Relaxed point defects in Be2AsN3 (Cmc21)

Each is one defect in a periodic cell, named by the atoms that it adds and removes. Nearby atoms may have rearranged, and its site needn't be the most stable one. Unless it was free, the lattice is the bulk crystal's, which may come from another functional.

Al in place of one Be atom (AlAs16Be31N48, charge +1), loosely relaxed in r2SCAN:
96
Lattice="0 10.0163 0 -8.692 5.0082 0 0 5.0082 9.4661" pbc="T T T"
Be -2.833 1.697 0.019
Be -7.168 4.199 0.021
Be -1.534 4.194 0.02
Be -5.826 6.658 0.023
Be -2.833 6.688 0.02
Be -1.497 9.203 0.019
Be -5.841 11.749 0.024
N -0.002 1.655 1.814
N -4.345 4.163 1.81
N -1.483 4.204 1.767
N -5.823 6.705 1.769
N -2.864 6.706 1.766
N 0 6.677 1.81
N -7.223 9.202 1.832
N -4.343 9.17 1.806
N -1.476 9.209 1.771
N -5.828 11.708 1.768
N -2.865 11.714 1.767
N -7.207 14.221 1.771
As -4.341 5.93 2.331
As -4.342 10.942 2.332
As -8.686 13.456 2.341
Be -2.843 3.315 2.388
As -0.035 3.41 2.359
Be -7.171 5.816 2.395
Be -1.519 5.823 2.389
Be -5.843 8.304 2.417
Be -2.825 8.318 2.395
Be -1.523 10.821 2.392
Be -7.179 10.85 2.415
Be -5.861 13.333 2.39
N -1.483 5.81 4.132
N -5.822 8.315 4.143
N -2.866 8.315 4.136
N -7.213 10.823 4.141
N -1.483 10.819 4.137
N -5.825 13.324 4.142
N -2.866 13.324 4.134
N -7.214 15.828 4.146
N -0.007 3.34 4.181
N -4.345 5.849 4.17
N -4.346 10.855 4.17
N -8.69 13.361 4.182
As -0.005 6.58 4.694
As -4.343 9.091 4.702
Be -1.522 9.202 4.745
As -0.006 11.588 4.704
As -4.343 14.101 4.694
Be -1.522 4.194 4.755
Be -5.856 6.698 4.752
Be -2.833 6.698 4.751
Be -7.172 9.203 4.755
Be -5.857 11.703 4.751
Be -2.833 11.707 4.751
Be -7.17 14.211 4.756
N -2.865 6.706 6.502
N -0.004 6.661 6.536
N -7.209 9.212 6.502
N -4.344 9.169 6.542
N -1.491 9.213 6.496
N -5.823 11.707 6.498
N -2.864 11.713 6.501
N -0.003 11.679 6.543
N -7.211 14.218 6.536
N -4.341 14.177 6.537
N -1.482 14.22 6.498
N -5.822 16.725 6.5
As -0.021 8.421 7.023
As 0 13.452 7.049
Be -1.522 5.815 7.113
Be -5.856 8.328 7.117
Be -2.841 8.322 7.118
Be -7.174 10.827 7.114
Be -1.515 10.832 7.114
As -4.341 10.934 7.056
Be -5.828 13.315 7.08
Be -2.823 13.328 7.108
Be -7.188 15.872 7.086
As -4.344 15.946 7.051
N -5.73 13.283 8.842
N -7.223 15.929 8.846
N -1.49 5.805 8.87
N -5.818 8.33 8.87
N -2.867 8.318 8.87
N -0.044 8.323 8.881
N -7.21 10.83 8.871
N -1.473 10.821 8.869
N -4.336 10.854 8.903
N -2.825 13.315 8.865
N 0 13.392 8.9
N -4.347 15.86 8.901
As -0.013 6.554 9.439
As -4.34 9.096 9.434
As -0.034 11.654 9.438
As -4.273 14.104 9.436
Al -7.175 14.209 9.454

Al in place of one Be atom (AlAs16Be31N48, charge -1), loosely relaxed in r2SCAN:
96
Lattice="0 10.0163 0 -8.692 5.0082 0 0 5.0082 9.4661" pbc="T T T"
Be -2.831 1.705 0.002
Be -5.834 6.67 0.007
As -0.047 6.692 0.044
Be -5.888 11.746 0
N -0.002 1.668 1.788
N -4.35 4.168 1.798
N -1.486 4.224 1.758
N -5.82 6.704 1.754
N -2.849 6.702 1.764
N -7.221 9.216 1.82
N -4.338 9.175 1.796
N -1.462 9.194 1.753
N -5.843 11.706 1.766
N -2.866 11.714 1.751
N -7.225 14.205 1.753
As -0.036 3.429 2.346
As -4.333 5.938 2.321
As -4.349 10.95 2.32
Be -2.839 3.321 2.371
Be -7.181 5.807 2.37
Be -5.845 8.31 2.399
Be -2.804 8.317 2.381
Be -1.512 10.812 2.369
Be -5.881 13.334 2.378
As -8.688 13.429 2.404
Be -1.525 5.823 2.5
Be -7.165 10.847 2.529
N -8.687 11.649 2.584
N -5.801 8.305 4.122
N -2.851 8.316 4.131
N -1.491 10.839 4.113
N -5.839 13.327 4.137
N -2.884 13.313 4.114
N -7.202 15.849 4.12
N -0.005 3.349 4.167
N -4.363 5.848 4.16
N -1.586 5.752 4.239
N -7.105 10.762 4.248
N -4.327 10.856 4.159
N -8.689 13.501 4.276
As -0.002 6.59 4.487
Be -5.851 6.701 4.732
As -4.329 9.09 4.684
As -0.003 11.598 4.671
Be -2.836 11.71 4.732
As -4.353 14.098 4.677
Be -1.554 4.193 4.778
Be -2.842 6.693 4.779
Be -7.135 9.202 4.781
Be -1.5 9.223 4.761
Be -5.845 11.699 4.781
Be -7.19 14.234 4.77
N -2.88 6.726 6.516
N -0.002 6.657 6.489
N -7.189 9.202 6.485
N -4.343 9.183 6.528
N -1.501 9.216 6.492
N -5.806 11.73 6.514
N -2.867 11.724 6.474
N 0 11.691 6.496
N -7.201 14.224 6.532
N -4.342 14.19 6.523
N -1.499 14.211 6.48
N -5.817 16.736 6.472
As -0.02 8.397 6.971
As -8.691 18.48 7.018
Be -1.498 5.83 7.062
Be -5.862 8.33 7.106
Be -2.838 8.338 7.117
Be -7.197 10.843 7.064
Be -1.506 10.834 7.1
As -4.333 10.947 7.054
Be -5.833 13.333 7.083
Be -2.817 13.33 7.097
Be -7.197 15.88 7.07
As -4.352 15.957 7.051
N -1.487 10.829 8.775
N -5.738 13.301 8.846
N -0.002 13.454 8.797
N -7.213 15.951 8.754
N -1.498 5.824 8.851
N -5.824 8.337 8.857
N -2.87 8.328 8.867
N -0.044 8.335 8.857
N -7.204 10.847 8.854
N -4.339 10.86 8.899
N -2.827 13.319 8.853
N -4.346 15.866 8.897
As -0.014 6.569 9.405
As -4.347 9.099 9.421
Be -1.529 9.259 9.446
As -4.272 14.108 9.426
Be -1.46 14.209 9.449
Al -7.193 14.27 9.424
Be -7.213 9.203 9.451
Be -2.79 11.684 9.46

Al in place of one Be atom (AlAs16Be31N48, atomic moments summing to 0.8 μB), loosely relaxed in r2SCAN:
96
Lattice="0 10.0163 0 -8.692 5.0082 0 0 5.0082 9.4661" pbc="T T T"
Be -2.805 1.683 0.007
Be -7.16 4.216 0.003
Be -1.506 4.18 0.004
Be -5.846 6.641 0.008
Be -2.83 6.687 0.015
Be -1.501 9.221 0.002
Be -5.841 11.743 0.02
N -4.339 4.162 1.803
N -1.465 4.192 1.767
N -5.828 6.7 1.77
N -2.863 6.701 1.763
N -7.233 9.191 1.835
N -4.345 9.168 1.802
N -1.48 9.22 1.77
N -8.689 11.691 1.802
N -5.826 11.706 1.765
N -2.856 11.711 1.768
N -7.202 14.233 1.77
N -0.001 1.625 2.181
As -4.344 5.93 2.328
As -4.336 10.943 2.324
As -8.687 13.47 2.328
Be -2.828 3.313 2.381
As -0.033 3.384 2.415
Be -1.513 5.812 2.38
Be -5.852 8.302 2.412
Be -2.823 8.319 2.386
Be -7.181 10.841 2.407
Be -5.858 13.336 2.381
Be -7.18 5.83 2.458
Be -1.512 10.835 2.454
N -1.482 5.815 4.124
N -5.827 8.314 4.142
N -2.871 8.311 4.126
N -7.209 10.827 4.133
N -5.819 13.322 4.131
N -2.859 13.323 4.134
N -4.341 5.848 4.169
N -1.519 10.803 4.193
N -4.349 10.853 4.165
N -8.688 13.367 4.17
N -7.176 15.811 4.202
N -0.004 3.391 4.251
As -0.003 6.588 4.68
Be -2.833 6.698 4.74
As -4.345 9.087 4.691
As -0.004 11.592 4.66
Be -5.853 11.704 4.74
As -4.338 14.098 4.683
Be -1.512 4.201 4.77
Be -5.85 6.698 4.77
Be -7.179 9.208 4.769
Be -1.531 9.202 4.754
Be -2.837 11.707 4.767
Be -7.159 14.21 4.765
N -2.868 6.708 6.487
N -0.001 6.67 6.513
N -7.2 9.206 6.5
N -4.343 9.175 6.534
N -1.504 9.212 6.479
N -5.814 11.711 6.48
N -2.869 11.72 6.51
N -0.001 11.678 6.528
N -7.198 14.215 6.517
N -4.34 14.182 6.528
N -1.487 14.216 6.498
N -5.815 16.731 6.51
As -0.021 8.439 7.003
As -8.69 18.456 7.039
Be -1.52 5.814 7.103
Be -5.853 8.33 7.12
Be -2.836 8.321 7.109
Be -7.167 10.824 7.1
Be -1.509 10.832 7.1
As -4.343 10.938 7.06
Be -5.833 13.315 7.073
Be -2.824 13.331 7.111
Be -7.191 15.869 7.072
As -4.339 15.949 7.054
N -1.508 5.788 8.807
N -0.054 8.361 8.811
N -7.176 10.804 8.8
N -5.738 13.279 8.838
N -7.219 15.925 8.845
N -5.812 8.322 8.871
N -2.857 8.311 8.862
N -4.33 10.849 8.905
N -1.476 10.825 8.864
N -2.833 13.311 8.866
N -4.349 15.856 8.9
N -8.691 18.398 8.892
As -0.003 6.533 9.448
As -4.33 9.086 9.426
As -0.033 11.652 9.429
As -4.283 14.1 9.432
Al -7.201 14.192 9.45

Al in place of one Be atom (AlAs16Be31N48, charge +1), relaxed in HSE06:
96
Lattice="0 10.0163 0 -8.692 5.0082 0 0 5.0082 9.4661" pbc="T T T"
Be -2.836 1.696 0.021
Be -7.17 4.199 0.024
Be -1.533 4.193 0.021
Be -5.823 6.656 0.025
Be -2.835 6.688 0.022
Be -1.496 9.203 0.02
Be -5.839 11.75 0.026
N -0.001 1.661 1.808
N -4.345 4.169 1.805
N -1.479 4.202 1.77
N -5.819 6.703 1.773
N -2.867 6.703 1.77
N 0 6.686 1.805
N -7.228 9.198 1.842
N -4.343 9.177 1.801
N -1.475 9.209 1.774
N -5.825 11.707 1.772
N -2.869 11.713 1.771
N -7.212 14.219 1.776
As -4.341 5.929 2.332
As -4.343 10.942 2.333
As -8.69 13.457 2.341
Be -2.845 3.315 2.387
As -0.036 3.408 2.363
Be -7.174 5.816 2.395
Be -1.516 5.824 2.389
Be -5.839 8.304 2.419
Be -2.828 8.318 2.394
Be -1.521 10.822 2.392
Be -7.182 10.852 2.416
Be -5.859 13.335 2.391
N -1.48 5.811 4.135
N -5.819 8.317 4.146
N -2.868 8.315 4.138
N -7.214 10.824 4.143
N -1.481 10.821 4.139
N -5.824 13.326 4.144
N -2.867 13.325 4.135
N -7.214 15.829 4.148
N -0.006 3.332 4.181
N -4.345 5.842 4.167
N -4.347 10.849 4.167
N -8.69 13.356 4.177
As -0.004 6.582 4.688
As -4.341 9.09 4.698
Be -1.52 9.202 4.745
As -0.004 11.585 4.7
As -4.342 14.098 4.689
Be -1.519 4.194 4.755
Be -5.853 6.697 4.754
Be -2.835 6.697 4.751
Be -7.173 9.203 4.757
Be -5.854 11.704 4.752
Be -2.835 11.706 4.751
Be -7.173 14.211 4.756
N -2.869 6.704 6.505
N -0.003 6.665 6.526
N -7.211 9.212 6.505
N -4.344 9.177 6.535
N -1.49 9.213 6.498
N -5.819 11.706 6.501
N -2.866 11.712 6.504
N -0.002 11.687 6.535
N -7.216 14.217 6.54
N -4.341 14.184 6.528
N -1.479 14.219 6.5
N -5.82 16.725 6.503
As -0.024 8.42 7.019
As 0 13.454 7.05
Be -1.52 5.816 7.112
Be -5.853 8.33 7.118
Be -2.845 8.323 7.117
Be -7.176 10.829 7.115
Be -1.512 10.833 7.114
As -4.34 10.936 7.057
Be -5.825 13.317 7.079
Be -2.826 13.329 7.107
Be -7.191 15.873 7.085
As -4.345 15.946 7.052
N -5.719 13.282 8.843
N -7.229 15.938 8.847
N -1.49 5.806 8.87
N -5.816 8.332 8.873
N -2.869 8.318 8.871
N -0.048 8.307 8.871
N -7.211 10.83 8.874
N -4.336 10.847 8.9
N -1.472 10.822 8.871
N -2.828 13.315 8.866
N -0.001 13.388 8.895
N -4.348 15.854 8.897
As -0.014 6.547 9.437
As -4.339 9.094 9.433
As -0.038 11.655 9.438
As -4.27 14.104 9.436
Al -7.172 14.209 9.456

Al in place of one Be atom (AlAs16Be31N48, atomic moments summing to 0.8 μB), loosely relaxed in HSE06:
96
Lattice="0 10.0163 0 -8.692 5.0082 0 0 5.0082 9.4661" pbc="T T T"
Be -2.807 1.683 0.008
Be -7.161 4.217 0.005
Be -1.509 4.181 0.004
Be -5.843 6.639 0.008
Be -2.833 6.685 0.017
Be -1.499 9.222 0.004
Be -5.838 11.744 0.021
N -4.341 4.169 1.802
N -1.463 4.188 1.769
N -5.827 6.701 1.772
N -2.865 6.7 1.766
N -7.236 9.186 1.842
N -4.343 9.179 1.793
N -1.474 9.219 1.774
N -8.689 11.699 1.791
N -5.822 11.704 1.768
N -2.859 11.71 1.77
N -7.209 14.232 1.774
N -0.002 1.629 2.179
As -4.345 5.932 2.323
As -4.335 10.944 2.331
As -8.687 13.465 2.334
Be -2.832 3.314 2.381
As -0.034 3.388 2.42
Be -1.509 5.812 2.378
Be -5.846 8.304 2.413
Be -2.824 8.321 2.385
Be -7.185 10.842 2.405
Be -5.86 13.336 2.382
Be -7.184 5.831 2.459
Be -1.509 10.836 2.455
N -1.482 5.814 4.124
N -5.822 8.315 4.146
N -2.875 8.312 4.127
N -7.21 10.826 4.133
N -5.816 13.325 4.133
N -2.86 13.325 4.135
N -0.004 3.381 4.248
N -4.34 5.839 4.161
N -4.35 10.849 4.164
N -1.516 10.807 4.196
N -8.689 13.361 4.171
N -7.176 15.813 4.205
As -0.003 6.585 4.671
Be -2.836 6.696 4.74
As -4.344 9.092 4.692
As -0.002 11.59 4.661
Be -5.851 11.704 4.74
As -4.337 14.095 4.686
Be -1.508 4.199 4.77
Be -5.846 6.696 4.771
Be -7.181 9.206 4.769
Be -1.532 9.203 4.753
Be -2.839 11.708 4.769
Be -7.161 14.21 4.766
N -2.873 6.707 6.489
N -0.003 6.673 6.496
N -7.205 9.205 6.502
N -4.344 9.181 6.531
N -1.501 9.212 6.479
N -5.814 11.71 6.483
N -2.871 11.72 6.513
N -7.206 14.213 6.52
N -4.34 14.188 6.524
N -1.48 14.216 6.5
N -8.691 16.693 6.522
N -5.81 16.731 6.513
As -0.025 8.432 7.003
As -8.69 18.454 7.044
Be -1.519 5.816 7.103
Be -5.853 8.331 7.121
Be -2.838 8.321 7.109
Be -7.172 10.825 7.099
Be -1.506 10.834 7.099
As -4.343 10.94 7.056
Be -5.832 13.317 7.071
Be -2.824 13.333 7.111
Be -7.192 15.87 7.07
As -4.34 15.946 7.057
N -1.503 5.791 8.81
N -0.06 8.353 8.806
N -7.181 10.807 8.802
N -5.727 13.277 8.838
N -7.222 15.932 8.845
N -5.808 8.325 8.873
N -2.865 8.313 8.864
N -4.331 10.84 8.897
N -1.476 10.826 8.865
N -2.831 13.309 8.867
N -4.349 15.849 8.9
N -8.69 18.395 8.892
As -0.003 6.538 9.444
As -4.331 9.087 9.431
As -0.035 11.651 9.422
As -4.277 14.095 9.427
Al -7.197 14.192 9.449

Al in place of one Be atom (AlAs16Be31N48, charge -1), relaxed in HSE06:
96
Lattice="0 10.0163 0 -8.692 5.0082 0 0 5.0082 9.4661" pbc="T T T"
Be -2.832 1.704 0.002
Be -5.832 6.669 0.007
As -0.049 6.698 0.036
Be -5.885 11.748 -0.001
N -0.001 1.672 1.784
N -4.35 4.174 1.793
N -1.482 4.222 1.76
N -5.816 6.703 1.756
N -2.851 6.703 1.766
N -7.225 9.213 1.827
N -4.337 9.182 1.791
N -1.454 9.19 1.756
N -5.839 11.707 1.768
N -2.871 11.712 1.753
N -7.231 14.201 1.757
As -0.036 3.426 2.345
As -4.332 5.936 2.321
As -4.349 10.948 2.32
Be -2.841 3.322 2.37
Be -7.182 5.807 2.37
Be -5.841 8.31 2.4
Be -2.805 8.318 2.381
Be -1.511 10.812 2.368
Be -5.88 13.335 2.378
As -8.688 13.427 2.411
Be -1.523 5.824 2.5
Be -7.167 10.849 2.529
N -8.687 11.652 2.584
N -5.797 8.306 4.126
N -2.854 8.316 4.132
N -1.487 10.84 4.113
N -5.837 13.327 4.139
N -2.888 13.314 4.116
N -7.206 15.849 4.122
N -0.006 3.342 4.162
N -4.363 5.842 4.155
N -1.578 5.755 4.24
N -7.112 10.764 4.25
N -4.327 10.85 4.155
N -8.689 13.493 4.276
As -0.001 6.594 4.489
Be -5.849 6.699 4.733
As -4.328 9.092 4.684
As -0.003 11.599 4.672
Be -2.838 11.708 4.731
As -4.354 14.1 4.676
Be -1.553 4.193 4.778
Be -2.842 6.692 4.778
Be -7.136 9.201 4.781
Be -1.498 9.222 4.761
Be -5.845 11.698 4.78
Be -7.192 14.232 4.773
N -2.884 6.725 6.517
N -0.002 6.662 6.48
N -7.194 9.202 6.488
N -4.344 9.189 6.523
N -1.498 9.216 6.494
N -5.804 11.729 6.515
N -2.871 11.722 6.476
N -0.001 11.696 6.489
N -7.208 14.222 6.536
N -4.342 14.196 6.518
N -1.494 14.21 6.482
N -5.814 16.735 6.475
As -0.022 8.394 6.974
As -8.691 18.473 7.017
Be -1.495 5.833 7.06
Be -5.861 8.331 7.106
Be -2.84 8.338 7.116
Be -7.202 10.846 7.064
Be -1.506 10.835 7.102
As -4.333 10.946 7.054
Be -5.831 13.334 7.082
Be -2.819 13.331 7.096
Be -7.199 15.88 7.072
As -4.352 15.956 7.05
N -1.482 10.833 8.78
N -5.729 13.301 8.847
N -0.001 13.453 8.795
N -7.22 15.962 8.757
N -1.495 5.824 8.851
N -5.819 8.339 8.859
N -2.874 8.329 8.868
N -0.047 8.325 8.85
N -7.207 10.848 8.855
N -4.34 10.854 8.894
N -2.828 13.32 8.853
N -4.345 15.859 8.892
As -0.014 6.569 9.404
As -4.346 9.1 9.421
Be -1.529 9.258 9.446
As -4.269 14.108 9.424
Be -1.459 14.208 9.449
Al -7.19 14.273 9.425
Be -7.213 9.203 9.452
Be -2.792 11.685 9.46
